Relaxed structures: P63/mmc Ru(0001) on P-3m1 La2O3(0001)

9 cells of Ru(0001) on 4 of La2O3(0001), with [1-210] along [11-20]; the film is strained by −3.1% and −3.1% in the plane and +1.5% along its normal. The learned potential PET-MAD placed the film on the substrate, for up to three pairs of terminations. DFT then relaxed up to 6 Å on each side of the interface, with the rest of the substrate held and the rest of the film rigid, and the same atoms of each slab alone.

The strained slab of P63/mmc Ru(0001) alone (Ru54), relaxed in r2SCAN+rVV10:
54
Lattice="7.8482 0 0 -3.9241 6.7967 0 0 0 24" pbc="T T F"
Ru -0.455 1.785 6.646
Ru 2.162 1.785 6.646
Ru 4.777 1.785 6.646
Ru -1.763 4.051 6.646
Ru 0.853 4.051 6.646
Ru 3.469 4.051 6.646
Ru -3.071 6.316 6.646
Ru -0.455 6.316 6.646
Ru 2.161 6.316 6.646
Ru 0.85 1.032 8.733
Ru 3.466 1.032 8.733
Ru 6.082 1.032 8.733
Ru -0.458 3.297 8.733
Ru 2.158 3.297 8.733
Ru 4.774 3.297 8.733
Ru -1.766 5.563 8.733
Ru 0.85 5.563 8.733
Ru 3.466 5.563 8.733
Ru -0.459 1.788 10.891
Ru 2.157 1.788 10.891
Ru 4.773 1.788 10.891
Ru -1.767 4.053 10.891
Ru 0.849 4.053 10.891
Ru 3.465 4.053 10.891
Ru -3.075 6.319 10.891
Ru -0.459 6.319 10.891
Ru 2.157 6.319 10.891
Ru 0.848 1.033 13.075
Ru 3.464 1.033 13.075
Ru 6.08 1.033 13.075
Ru -0.46 3.299 13.075
Ru 2.156 3.299 13.075
Ru 4.772 3.299 13.075
Ru -1.768 5.564 13.075
Ru 0.848 5.564 13.075
Ru 3.464 5.564 13.075
Ru -0.461 1.79 15.247
Ru 2.155 1.79 15.247
Ru 4.771 1.79 15.247
Ru -1.769 4.056 15.247
Ru 0.847 4.056 15.247
Ru 3.463 4.056 15.247
Ru -3.077 6.321 15.247
Ru -0.461 6.321 15.247
Ru 2.155 6.321 15.247
Ru 0.849 1.034 17.342
Ru 3.465 1.034 17.342
Ru 6.081 1.034 17.342
Ru -0.459 3.3 17.342
Ru 2.157 3.3 17.342
Ru 4.773 3.3 17.342
Ru -1.767 5.566 17.342
Ru 0.849 5.566 17.342
Ru 3.465 5.566 17.342
